Relaxed structures from a DFT study of the reaction N-H* + SiMe3(OMe) → N-SiMe3* + MeOH (first ligand exchange) on β-Si3N4(0001) with 6.0 NH2 and 6.0 NH per nm²

They can include metastable forms and reference structures, such as a clean host or a free molecule. Learned potentials proposed many of the starting structures, and made any amorphous part.

A slab (C4H57N69OSi46), relaxed in r2SCAN+rVV10 with the first 60 atoms held:
177
Lattice="13.1581 0 0 -6.5791 11.3953 0 0 0 27.5" pbc="T T F"
H 10.907 0.976 6
H 6.859 1.361 6
H 1.971 1.461 6
H 4.328 4.775 6
H 0.28 5.159 6
H 8.55 5.26 6
H -2.251 8.573 6
H 6.859 8.958 6
H 1.971 9.058 6
H 4.546 1.866 6.36
H -0.657 2.727 6.36
H 9.269 3.005 6.359
H -2.033 5.664 6.36
H 5.922 6.525 6.36
H 2.689 6.803 6.359
H 4.546 9.463 6.36
H -0.657 10.323 6.36
H -3.89 10.602 6.359
N 8.772 0 7.197
Si 10.487 0.212 7.197
Si 7.731 1.379 7.197
Si 1.52 2.207 7.197
N -0.203 2.392 7.197
N 4.609 2.426 7.197
N 8.752 2.779 7.197
N 2.193 3.798 7.197
Si 3.908 4.011 7.197
Si 1.152 5.177 7.197
Si 8.099 6.006 7.197
N -1.97 6.225 7.197
N 6.376 6.191 7.197
N 2.173 6.577 7.197
N -4.386 7.597 7.197
Si -2.672 7.809 7.197
Si 7.731 8.975 7.197
Si 1.52 9.804 7.197
N -0.203 9.989 7.197
N 4.609 10.023 7.197
N -4.406 10.375 7.197
N 4.386 0 8.649
N 10.985 1.02 8.649
N 1.97 1.372 8.649
N 6.783 1.406 8.649
Si 5.059 1.591 8.649
Si -1.152 2.42 8.649
Si 9.251 3.586 8.649
N -2.193 3.799 8.649
N 4.406 4.818 8.649
N 0.203 5.205 8.649
N 8.549 5.171 8.649
Si -1.52 5.389 8.649
Si 5.427 6.218 8.649
Si 2.672 7.384 8.649
N 4.386 7.597 8.649
N -2.173 8.617 8.649
N 1.97 8.969 8.649
N 6.782 9.003 8.649
Si 5.059 9.188 8.649
Si -1.152 10.017 8.649
Si -3.908 11.183 8.649
N 8.772 0 10.13
Si 10.493 0.2 10.102
Si 7.738 1.39 10.102
Si 1.506 2.208 10.102
N -0.219 2.392 10.095
N 4.617 2.413 10.095
N 8.76 2.792 10.094
N 2.193 3.798 10.131
Si 3.914 3.999 10.102
Si 1.159 5.188 10.102
Si 8.085 6.007 10.102
N -1.962 6.211 10.095
N 6.36 6.191 10.095
N 2.181 6.589 10.094
N -4.386 7.597 10.133
Si -2.665 7.797 10.101
Si 7.738 8.988 10.102
Si 1.506 9.805 10.101
N -0.219 9.989 10.094
N 4.617 10.01 10.095
N -4.399 10.389 10.095
N 4.386 0.002 11.649
N 10.991 1.002 11.555
N 1.953 1.376 11.557
N 6.795 1.421 11.555
Si 5.077 1.589 11.557
Si -1.163 2.406 11.558
Si 9.245 3.601 11.556
N 4.411 4.802 11.556
N 0.216 5.218 11.558
N 8.531 5.176 11.556
Si -1.505 5.384 11.557
Si 5.416 6.207 11.556
Si 2.668 7.399 11.555
N 4.387 7.598 11.649
N -2.167 8.6 11.555
N 1.952 8.971 11.554
N 6.794 9.017 11.557
Si 5.074 9.186 11.559
Si -1.163 10.008 11.554
Si -3.912 11.199 11.556
N -2.193 3.797 11.65
N -0.156 2.417 12.939
N 4.567 2.455 12.939
N 8.746 2.73 12.938
N -2.02 6.249 12.938
N 6.42 6.218 12.939
N 2.179 6.521 12.937
N -0.158 10.024 12.936
N 4.563 10.052 12.942
N -4.404 10.321 12.938
Si 10.473 0.229 13.019
Si 7.722 1.364 13.022
Si 1.539 2.208 13.02
Si 3.899 4.026 13.019
Si 1.146 5.161 13.02
Si 8.114 6.006 13.019
Si -2.685 7.822 13.014
Si 7.723 8.96 13.019
Si 1.539 9.806 13.015
N 8.771 0.001 13.17
N 2.194 3.798 13.186
N 8.77 7.596 13.184
H 4.161 1.822 13.627
H 9.504 2.686 13.62
H -0.497 3.092 13.623
H -2.442 5.616 13.618
H 2.935 6.477 13.619
H 6.08 6.895 13.621
H 4.145 9.423 13.628
H -3.648 10.276 13.62
H -0.479 10.733 13.597
N 10.901 1.141 14.421
N 6.738 1.271 14.432
N 2.104 1.375 14.428
N 4.338 4.929 14.429
N 0.145 5.098 14.429
N 8.675 5.176 14.429
N -2.233 8.732 14.415
N 6.723 8.891 14.429
N 2.082 8.975 14.43
H 1.783 8.013 14.516
H -1.252 8.961 14.494
H 1.789 0.425 14.561
H 11.873 1.344 14.595
H 6.079 2.011 14.622
H 8.36 4.225 14.563
H 5.32 5.126 14.557
H -0.528 5.841 14.552
H 6.056 9.638 14.561
H 7.203 0.936 15.267
H 10.397 0.909 15.264
H 2.037 1.911 15.282
H 3.916 4.589 15.282
H 0.645 4.906 15.287
H 8.603 5.713 15.282
H -2.606 8.381 15.286
H 7.223 8.684 15.282
H 1.863 9.499 15.269
H -1.554 10.991 15.946
H -0.128 8.175 16.348
H 3.34 10.621 16.593
O 1.337 10.884 16.959
C -1.473 11.109 17.029
H 5.149 0.785 17.243
C -0.048 8.398 17.414
C 2.652 10.645 17.441
H -2.391 10.717 17.476
Si 0.008 10.238 17.729
H 0.85 7.897 17.788
H -0.906 7.941 17.916
H 2.734 9.683 17.96
H 9.537 0.043 18.13
C 0.155 10.545 19.567
H 6.844 0.215 19.783
H 1.011 10.024 20.003
H -0.738 10.193 20.087

A slab (C4H57N69OSi46), relaxed in r2SCAN+rVV10 with the first 60 atoms held:
177
Lattice="13.1581 0 0 -6.5791 11.3953 0 0 0 27.5" pbc="T T F"
H 10.907 0.976 6
H 6.859 1.361 6
H 1.971 1.461 6
H 4.328 4.775 6
H 0.28 5.159 6
H 8.55 5.26 6
H -2.251 8.573 6
H 6.859 8.958 6
H 1.971 9.058 6
H 4.546 1.866 6.36
H -0.657 2.727 6.36
H 9.269 3.005 6.359
H -2.033 5.664 6.36
H 5.922 6.525 6.36
H 2.689 6.803 6.359
H 4.546 9.463 6.36
H -0.657 10.323 6.36
H -3.89 10.602 6.359
N 8.772 0 7.197
Si 10.487 0.212 7.197
Si 7.731 1.379 7.197
Si 1.52 2.207 7.197
N -0.203 2.392 7.197
N 4.609 2.426 7.197
N 8.752 2.779 7.197
N 2.193 3.798 7.197
Si 3.908 4.011 7.197
Si 1.152 5.177 7.197
Si 8.099 6.006 7.197
N -1.97 6.225 7.197
N 6.376 6.191 7.197
N 2.173 6.577 7.197
N -4.386 7.597 7.197
Si -2.672 7.809 7.197
Si 7.731 8.975 7.197
Si 1.52 9.804 7.197
N -0.203 9.989 7.197
N 4.609 10.023 7.197
N -4.406 10.375 7.197
N 4.386 0 8.649
N 10.985 1.02 8.649
N 1.97 1.372 8.649
N 6.783 1.406 8.649
Si 5.059 1.591 8.649
Si -1.152 2.42 8.649
Si 9.251 3.586 8.649
N -2.193 3.799 8.649
N 4.406 4.818 8.649
N 0.203 5.205 8.649
N 8.549 5.171 8.649
Si -1.52 5.389 8.649
Si 5.427 6.218 8.649
Si 2.672 7.384 8.649
N 4.386 7.597 8.649
N -2.173 8.617 8.649
N 1.97 8.969 8.649
N 6.782 9.003 8.649
Si 5.059 9.188 8.649
Si -1.152 10.017 8.649
Si -3.908 11.183 8.649
N 8.772 0 10.132
Si 10.493 0.2 10.102
Si 7.738 1.39 10.102
Si 1.506 2.208 10.102
N -0.219 2.392 10.095
N 4.617 2.413 10.094
N 8.76 2.792 10.095
N 2.193 3.799 10.13
Si 3.914 3.999 10.101
Si 1.159 5.189 10.102
Si 8.085 6.007 10.101
N -1.962 6.212 10.094
N 6.36 6.19 10.095
N 2.181 6.591 10.095
N -4.386 7.597 10.13
Si -2.666 7.797 10.101
Si 7.738 8.988 10.103
Si 1.505 9.805 10.101
N -0.219 9.989 10.095
N 4.618 10.009 10.095
N -4.399 10.389 10.094
N 4.384 0.001 11.647
N 10.988 1.004 11.557
N 1.951 1.377 11.556
N 6.794 1.421 11.557
Si 5.074 1.586 11.556
Si -1.164 2.409 11.556
Si 9.246 3.602 11.556
N -2.193 3.8 11.65
N 4.411 4.8 11.556
N 0.216 5.218 11.556
N 8.53 5.174 11.554
Si -1.504 5.387 11.556
Si 5.417 6.205 11.557
Si 2.669 7.4 11.555
N -2.17 8.6 11.555
N 1.951 8.972 11.556
N 6.798 9.017 11.558
Si 5.08 9.184 11.557
Si -1.167 10.006 11.555
Si -3.915 11.198 11.556
N 4.388 7.596 11.652
N -0.16 2.42 12.939
N 4.561 2.45 12.939
N 8.753 2.726 12.939
N 6.422 6.21 12.943
N -2.012 6.256 12.937
N 2.177 6.521 12.937
N -0.161 10.018 12.936
N 4.554 10.049 12.934
N -4.412 10.325 12.936
Si 10.473 0.228 13.019
Si 7.721 1.365 13.02
Si 1.534 2.207 13.02
Si 3.895 4.022 13.016
Si 1.144 5.16 13.019
Si 8.12 6.007 13.017
Si -2.683 7.827 13.02
Si 7.723 8.959 13.031
Si 1.532 9.809 13.015
N 8.768 0.001 13.186
N 2.192 3.796 13.183
N 8.772 7.595 13.18
H 4.143 1.817 13.62
H 9.51 2.679 13.621
H -0.501 3.093 13.625
H -2.426 5.622 13.619
H 2.94 6.466 13.61
H 6.079 6.891 13.619
H 4.134 9.412 13.61
H -3.667 10.299 13.63
H -0.505 10.69 13.621
N 10.916 1.125 14.431
N 6.722 1.298 14.431
N 2.092 1.376 14.431
N 4.33 4.93 14.421
N 0.148 5.098 14.431
N 8.697 5.182 14.421
N -2.248 8.728 14.427
N 6.742 8.912 14.43
N 2.078 8.965 14.426
H 1.746 8.015 14.528
H 1.765 0.431 14.574
H 11.899 1.32 14.557
H 6.055 2.045 14.563
H 8.401 4.231 14.583
H 5.303 5.165 14.551
H -0.517 5.847 14.56
H -1.272 8.923 14.587
H 6.033 9.606 14.591
H 10.504 0.769 15.284
H 7.223 1.092 15.284
H 2.027 1.921 15.28
H 3.906 4.604 15.279
H 0.653 4.904 15.285
H 8.71 5.732 15.268
H 6.987 8.382 15.25
H -2.724 8.452 15.274
H 1.95 9.487 15.283
H 4.287 9.442 15.977
H 2.947 6.709 16.135
H 6.787 5.159 16.401
O 5.911 6.937 16.916
C 4.585 9.423 17.027
H 5.557 9.911 17.124
C 3.04 6.787 17.22
C 6.27 5.607 17.251
H 5.394 4.987 17.477
H 2.996 5.779 17.641
H 2.17 7.333 17.597
H 3.856 10.012 17.592
Si 4.623 7.676 17.659
H 6.936 5.59 18.12
C 4.879 7.639 19.51
H 5.801 8.152 19.792
H 4.936 6.616 19.889
H 4.052 8.132 20.028

A slab (C4H57N69OSi46), relaxed in r2SCAN+rVV10 with the first 60 atoms held:
177
Lattice="13.1581 0 0 -6.5791 11.3953 0 0 0 27.5" pbc="T T F"
H 10.907 0.976 6
H 6.859 1.361 6
H 1.971 1.461 6
H 4.328 4.775 6
H 0.28 5.159 6
H 8.55 5.26 6
H -2.251 8.573 6
H 6.859 8.958 6
H 1.971 9.058 6
H 4.546 1.866 6.36
H -0.657 2.727 6.36
H 9.269 3.005 6.359
H -2.033 5.664 6.36
H 5.922 6.525 6.36
H 2.689 6.803 6.359
H 4.546 9.463 6.36
H -0.657 10.323 6.36
H -3.89 10.602 6.359
N 8.772 0 7.197
Si 10.487 0.212 7.197
Si 7.731 1.379 7.197
Si 1.52 2.207 7.197
N -0.203 2.392 7.197
N 4.609 2.426 7.197
N 8.752 2.779 7.197
N 2.193 3.798 7.197
Si 3.908 4.011 7.197
Si 1.152 5.177 7.197
Si 8.099 6.006 7.197
N -1.97 6.225 7.197
N 6.376 6.191 7.197
N 2.173 6.577 7.197
N -4.386 7.597 7.197
Si -2.672 7.809 7.197
Si 7.731 8.975 7.197
Si 1.52 9.804 7.197
N -0.203 9.989 7.197
N 4.609 10.023 7.197
N -4.406 10.375 7.197
N 4.386 0 8.649
N 10.985 1.02 8.649
N 1.97 1.372 8.649
N 6.783 1.406 8.649
Si 5.059 1.591 8.649
Si -1.152 2.42 8.649
Si 9.251 3.586 8.649
N -2.193 3.799 8.649
N 4.406 4.818 8.649
N 0.203 5.205 8.649
N 8.549 5.171 8.649
Si -1.52 5.389 8.649
Si 5.427 6.218 8.649
Si 2.672 7.384 8.649
N 4.386 7.597 8.649
N -2.173 8.617 8.649
N 1.97 8.969 8.649
N 6.782 9.003 8.649
Si 5.059 9.188 8.649
Si -1.152 10.017 8.649
Si -3.908 11.183 8.649
N 8.771 0.001 10.129
Si 10.492 0.201 10.102
Si 7.737 1.391 10.105
Si 1.505 2.207 10.101
N -0.219 2.391 10.095
N 4.618 2.41 10.098
N 8.759 2.793 10.092
N 2.194 3.798 10.132
Si 3.915 3.997 10.102
Si 1.16 5.188 10.102
Si 8.085 6.007 10.101
N -1.96 6.213 10.094
N 6.36 6.19 10.095
N 2.181 6.59 10.094
N -4.387 7.598 10.128
Si -2.667 7.797 10.101
Si 7.737 8.987 10.101
Si 1.507 9.806 10.1
N -0.22 9.988 10.097
N 4.617 10.01 10.094
N -4.398 10.39 10.095
Si 9.249 3.604 11.549
N 10.988 1.002 11.556
N 1.951 1.376 11.557
N 6.799 1.42 11.563
Si 5.081 1.585 11.561
Si -1.167 2.407 11.556
N -2.191 3.801 11.644
N 4.412 4.799 11.557
N 0.217 5.219 11.557
N 8.535 5.179 11.553
Si -1.502 5.386 11.555
Si 5.415 6.207 11.556
Si 2.668 7.401 11.554
N 4.386 7.598 11.649
N -2.174 8.599 11.556
N 1.954 8.974 11.553
N 6.793 9.015 11.555
Si 5.074 9.187 11.557
Si -1.166 10.001 11.555
Si -3.914 11.197 11.557
N -2.194 11.393 11.659
N -0.161 2.42 12.938
N 4.552 2.447 12.942
N 8.753 2.733 12.924
N 6.421 6.214 12.937
N -2.013 6.251 12.939
N 2.179 6.521 12.936
N -0.156 9.995 12.936
N 4.566 10.056 12.938
N -4.411 10.32 12.939
Si 10.474 0.232 13.024
Si 7.732 1.373 13.037
Si 1.532 2.212 13.015
Si 3.896 4.025 13.02
Si 1.144 5.163 13.02
Si 8.115 6.002 13.019
Si -2.683 7.82 13.02
Si 7.719 8.954 13.018
Si 1.543 9.806 13.016
N 2.191 3.798 13.186
N 8.77 7.594 13.183
N 2.19 11.393 13.182
H 4.103 1.818 13.607
H 9.483 2.726 13.633
H -0.507 3.088 13.625
H -2.426 5.616 13.622
H 2.937 6.476 13.616
H 6.079 6.886 13.622
H 4.154 9.423 13.624
H -3.649 10.262 13.613
H -0.554 10.563 13.675
N 10.906 1.132 14.429
N 2.085 1.372 14.429
N 4.339 4.925 14.429
N 0.148 5.101 14.433
N 8.67 5.169 14.429
N -2.264 8.719 14.435
N 6.718 8.883 14.425
N 2.107 8.963 14.415
H 1.745 0.426 14.541
N 6.85 1.446 14.503
H 6.012 2.007 14.523
H 1.795 8.01 14.532
H 11.878 1.329 14.609
H 8.331 4.229 14.584
H 5.322 5.116 14.563
H -0.518 5.849 14.564
H 6.053 9.629 14.573
H -1.297 8.904 14.659
H 6.783 0.632 15.096
H 10.391 0.916 15.27
H 1.966 1.905 15.28
H 3.91 4.591 15.281
H 0.649 4.898 15.286
H 8.627 5.718 15.277
H -2.772 8.447 15.265
H 7.199 8.635 15.277
H 2.033 9.489 15.273
H -2.337 11.376 15.434
C 4.686 0.032 16.428
O -0.758 10.573 16.453
H 4.959 1.073 16.635
H 2.359 11.052 16.631
H 0.977 8.176 16.874
H -2.641 11.11 17.161
H 8.126 1.041 17.345
C 1.791 11.383 17.505
C 0.63 8.55 17.839
Si 0.243 10.37 17.76
H -0.261 7.98 18.111
H 2.451 11.313 18.373
H 1.405 8.336 18.579
H 5.699 0.594 19.283
C -0.624 10.928 19.317
H -1.545 10.366 19.489
H 0.021 10.775 20.186

A slab (C4H57N69OSi46), relaxed in r2SCAN+rVV10 with the first 60 atoms held:
177
Lattice="13.1581 0 0 -6.5791 11.3953 0 0 0 27.5" pbc="T T F"
H 10.907 0.976 6
H 6.859 1.361 6
H 1.971 1.461 6
H 4.328 4.775 6
H 0.28 5.159 6
H 8.55 5.26 6
H -2.251 8.573 6
H 6.859 8.958 6
H 1.971 9.058 6
H 4.546 1.866 6.36
H -0.657 2.727 6.36
H 9.268 3.005 6.359
H -2.033 5.664 6.36
H 5.922 6.525 6.36
H 2.69 6.803 6.359
H 4.546 9.463 6.36
H -0.657 10.323 6.36
H -3.89 10.602 6.359
N 8.772 0 7.197
Si 10.487 0.212 7.197
Si 7.731 1.378 7.197
Si 1.52 2.207 7.197
N -0.203 2.392 7.197
N 4.609 2.426 7.197
N 8.752 2.779 7.197
N 2.193 3.798 7.197
Si 3.908 4.011 7.197
Si 1.152 5.177 7.197
Si 8.099 6.006 7.197
N -1.97 6.225 7.197
N 6.376 6.19 7.197
N 2.173 6.577 7.197
N -4.386 7.597 7.197
Si -2.672 7.809 7.197
Si 7.731 8.975 7.197
Si 1.52 9.804 7.197
N -0.203 9.989 7.197
N 4.609 10.023 7.197
N -4.406 10.375 7.197
N 4.386 0 8.649
N 10.985 1.02 8.649
N 1.97 1.372 8.649
N 6.782 1.406 8.649
Si 5.059 1.591 8.649
Si -1.152 2.42 8.649
Si 9.251 3.586 8.649
N -2.193 3.798 8.649
N 4.406 4.818 8.649
N 0.203 5.205 8.649
N 8.549 5.171 8.649
Si -1.52 5.39 8.649
Si 5.427 6.218 8.649
Si 2.672 7.384 8.649
N 4.386 7.597 8.649
N -2.173 8.617 8.649
N 1.97 8.969 8.649
N 6.782 9.003 8.649
Si 5.059 9.188 8.649
Si -1.152 10.017 8.649
Si -3.908 11.183 8.649
N 8.772 0 10.128
Si 10.493 0.2 10.101
Si 7.738 1.39 10.102
Si 1.506 2.208 10.102
N -0.219 2.392 10.095
N 4.617 2.413 10.096
N 8.759 2.793 10.095
N 2.193 3.798 10.132
Si 3.914 3.999 10.103
Si 1.159 5.188 10.102
Si 8.085 6.007 10.102
N -1.962 6.212 10.095
N 6.36 6.19 10.095
N 2.182 6.589 10.094
N -4.386 7.597 10.131
Si -2.665 7.797 10.102
Si 7.738 8.988 10.102
Si 1.506 9.805 10.1
N -0.219 9.989 10.094
N 4.618 10.01 10.096
N -4.399 10.389 10.095
N 4.386 0.001 11.65
N 10.991 1.003 11.554
N 1.953 1.377 11.557
N 6.794 1.419 11.556
Si 5.076 1.588 11.558
Si -1.163 2.408 11.557
Si 9.245 3.602 11.557
N -2.193 3.798 11.65
N 4.411 4.801 11.557
N 0.216 5.217 11.557
N 8.532 5.176 11.557
Si -1.504 5.384 11.557
Si 5.416 6.207 11.557
Si 2.668 7.399 11.555
N 4.386 7.597 11.65
N -2.168 8.6 11.556
N 1.953 8.971 11.551
N 6.795 9.017 11.558
Si 5.074 9.185 11.559
Si -1.163 10.007 11.556
Si -3.911 11.199 11.556
N -0.157 2.417 12.939
N 4.57 2.454 12.942
N 8.749 2.729 12.939
N 6.421 6.219 12.939
N -2.018 6.25 12.939
N 2.176 6.522 12.936
N -0.157 10.018 12.937
N 4.563 10.051 12.941
N -4.404 10.322 12.939
Si 10.474 0.229 13.017
Si 7.724 1.362 13.019
Si 1.538 2.208 13.02
Si 3.899 4.025 13.021
Si 1.146 5.16 13.019
Si 8.116 6.007 13.02
Si -2.683 7.823 13.017
Si 7.723 8.96 13.02
Si 1.539 9.806 13.012
N 8.772 0 13.165
N 2.195 3.798 13.185
N -4.387 7.597 13.186
H 4.165 1.822 13.631
H 9.506 2.681 13.62
H -0.501 3.087 13.626
H -2.437 5.617 13.619
H 2.93 6.482 13.621
H 6.08 6.894 13.622
H 4.139 9.421 13.623
H -3.649 10.281 13.622
H -0.489 10.707 13.612
N 10.898 1.136 14.425
N 6.745 1.279 14.443
N 2.098 1.375 14.43
N 4.336 4.929 14.431
N 0.146 5.095 14.43
N 8.677 5.177 14.429
N -2.234 8.724 14.426
N 6.723 8.895 14.43
N 2.092 8.98 14.426
H 1.767 8.028 14.532
H -1.249 8.922 14.535
H 1.776 0.427 14.561
H 11.876 1.327 14.588
H 6.1 2.036 14.614
H 8.367 4.225 14.563
H 5.316 5.13 14.566
H -0.523 5.841 14.556
H 6.058 9.645 14.556
H 10.432 0.826 15.266
H 7.267 1.032 15.275
H 2.021 1.912 15.283
H 3.905 4.6 15.283
H 0.646 4.895 15.285
H 8.606 5.714 15.283
H -2.639 8.375 15.284
H 7.223 8.696 15.285
H 1.915 9.525 15.263
H -0.615 10.731 16.167
H 4.219 10.232 16.53
H 2.566 7.707 16.946
H -0.273 9.149 16.895
C -0.128 10.23 17.005
O 1.253 10.57 16.989
H 10.609 0.241 17.595
C 3.99 10.546 17.552
C 2.283 8.039 17.948
H -0.604 10.556 17.935
Si 2.327 9.901 18.069
H 1.298 7.628 18.179
H 4.779 10.16 18.202
H 2.992 7.599 18.655
C 1.885 10.44 19.801
H 8.451 0.133 19.883
H 0.901 10.07 20.102
H 2.609 10.059 20.524

A slab (C3H53N69Si46), relaxed in r2SCAN+rVV10 with the first 60 atoms held:
171
Lattice="13.1581 0 0 -6.5791 11.3953 0 0 0 27.5" pbc="T T F"
H 10.907 0.976 6
H 6.859 1.361 6
H 1.971 1.461 6
H 4.328 4.775 6
H 0.28 5.159 6
H 8.55 5.26 6
H -2.251 8.573 6
H 6.859 8.958 6
H 1.971 9.058 6
H 4.546 1.866 6.36
H -0.657 2.727 6.36
H 9.269 3.005 6.359
H -2.033 5.664 6.36
H 5.922 6.525 6.36
H 2.689 6.803 6.359
H 4.546 9.463 6.36
H -0.657 10.323 6.36
H -3.89 10.602 6.359
N 8.772 0 7.197
Si 10.487 0.212 7.197
Si 7.731 1.379 7.197
Si 1.52 2.207 7.197
N -0.203 2.392 7.197
N 4.609 2.426 7.197
N 8.752 2.779 7.197
N 2.193 3.798 7.197
Si 3.908 4.011 7.197
Si 1.152 5.177 7.197
Si 8.099 6.006 7.197
N -1.97 6.225 7.197
N 6.376 6.191 7.197
N 2.173 6.577 7.197
N -4.386 7.597 7.197
Si -2.672 7.809 7.197
Si 7.731 8.975 7.197
Si 1.52 9.804 7.197
N -0.203 9.989 7.197
N 4.609 10.023 7.197
N -4.406 10.375 7.197
N 4.386 0 8.649
N 10.985 1.02 8.649
N 1.97 1.372 8.649
N 6.783 1.406 8.649
Si 5.059 1.591 8.649
Si -1.152 2.42 8.649
Si 9.251 3.586 8.649
N -2.193 3.799 8.649
N 4.406 4.818 8.649
N 0.203 5.205 8.649
N 8.549 5.171 8.649
Si -1.52 5.389 8.649
Si 5.427 6.218 8.649
Si 2.672 7.384 8.649
N 4.386 7.597 8.649
N -2.173 8.617 8.649
N 1.97 8.969 8.649
N 6.782 9.003 8.649
Si 5.059 9.188 8.649
Si -1.152 10.017 8.649
Si -3.908 11.183 8.649
Si 10.492 0.2 10.103
Si 7.738 1.389 10.102
Si 1.505 2.207 10.102
N -0.22 2.39 10.095
N 4.617 2.414 10.093
N 8.761 2.79 10.093
N 2.193 3.798 10.132
Si 3.914 3.999 10.101
Si 1.159 5.189 10.101
Si 8.086 6.006 10.102
N -1.962 6.211 10.094
N 6.361 6.191 10.094
N 2.181 6.592 10.094
N -4.385 7.597 10.132
Si -2.664 7.798 10.102
Si 7.738 8.987 10.101
Si 1.505 9.801 10.108
N -0.219 9.988 10.094
N 4.617 10.009 10.096
N -4.399 10.388 10.093
N 2.193 11.392 10.136
N 4.384 0.002 11.641
N 10.988 0.999 11.56
N 1.949 1.374 11.555
N 6.796 1.423 11.554
Si 5.076 1.586 11.552
Si -1.165 2.405 11.557
Si 9.247 3.6 11.554
N -2.193 3.796 11.647
N 4.412 4.801 11.555
N 0.215 5.218 11.554
N 8.532 5.174 11.555
Si -1.506 5.383 11.554
Si 5.418 6.206 11.556
Si 2.668 7.401 11.554
N -2.164 8.599 11.557
N 1.942 8.97 11.571
N 6.796 9.018 11.557
Si 5.077 9.185 11.558
Si -1.163 10.009 11.555
Si -3.912 11.198 11.553
N 4.387 7.598 11.652
N -0.158 2.417 12.938
N 4.555 2.449 12.932
N 8.755 2.723 12.934
N -2.017 6.248 12.936
N 6.425 6.219 12.937
N 2.198 6.496 12.932
N -0.163 10.04 12.935
N 4.557 10.051 12.941
N -4.399 10.32 12.936
Si 10.47 0.231 13.027
Si 7.718 1.367 13.023
Si 1.535 2.201 13.021
Si 3.895 4.019 13.013
Si 1.141 5.148 13.015
Si 8.121 6.006 13.019
Si -2.676 7.822 13.02
Si 7.731 8.958 13.016
Si 1.527 9.812 13.044
N 8.767 0.003 13.205
N 2.192 3.79 13.183
N -4.38 7.595 13.182
H 4.143 1.815 13.615
H 9.51 2.684 13.618
H -0.499 3.091 13.624
H -2.431 5.616 13.62
H 2.986 6.389 13.574
H 6.09 6.903 13.616
H 4.169 9.411 13.63
H -3.643 10.279 13.619
H -0.513 10.712 13.617
H 1.842 7.9 14.171
N 10.914 1.137 14.428
N 6.698 1.325 14.411
N 2.097 1.371 14.428
N 4.334 4.93 14.42
N 0.138 5.09 14.42
N 8.679 5.173 14.426
N -2.227 8.72 14.428
N 1.977 8.886 14.417
N 6.73 8.887 14.421
H 6.037 2.079 14.525
H 5.316 5.137 14.544
H -0.523 5.845 14.541
H 1.785 0.421 14.568
H 11.891 1.341 14.58
H 8.364 4.224 14.564
H -1.244 8.919 14.555
H 6.071 9.639 14.561
H 10.448 0.864 15.281
H 7.149 1.082 15.279
H 2.037 1.909 15.282
H 3.916 4.595 15.277
H 0.64 4.909 15.278
H 8.626 5.71 15.281
H -2.654 8.397 15.285
H 7.219 8.668 15.278
Si 2.222 9.074 16.11
H 4.481 10.135 16.144
H 4.604 8.377 16.18
H 8.419 0.1 16.503
H 2.091 6.642 16.522
H 0.299 10.619 16.517
C 4.034 9.228 16.561
H 0.501 7.381 16.721
C 1.348 10.571 16.818
C 1.567 7.516 16.92
H 4.164 9.266 17.646
H 1.386 10.545 17.91
H 1.713 7.528 18.002
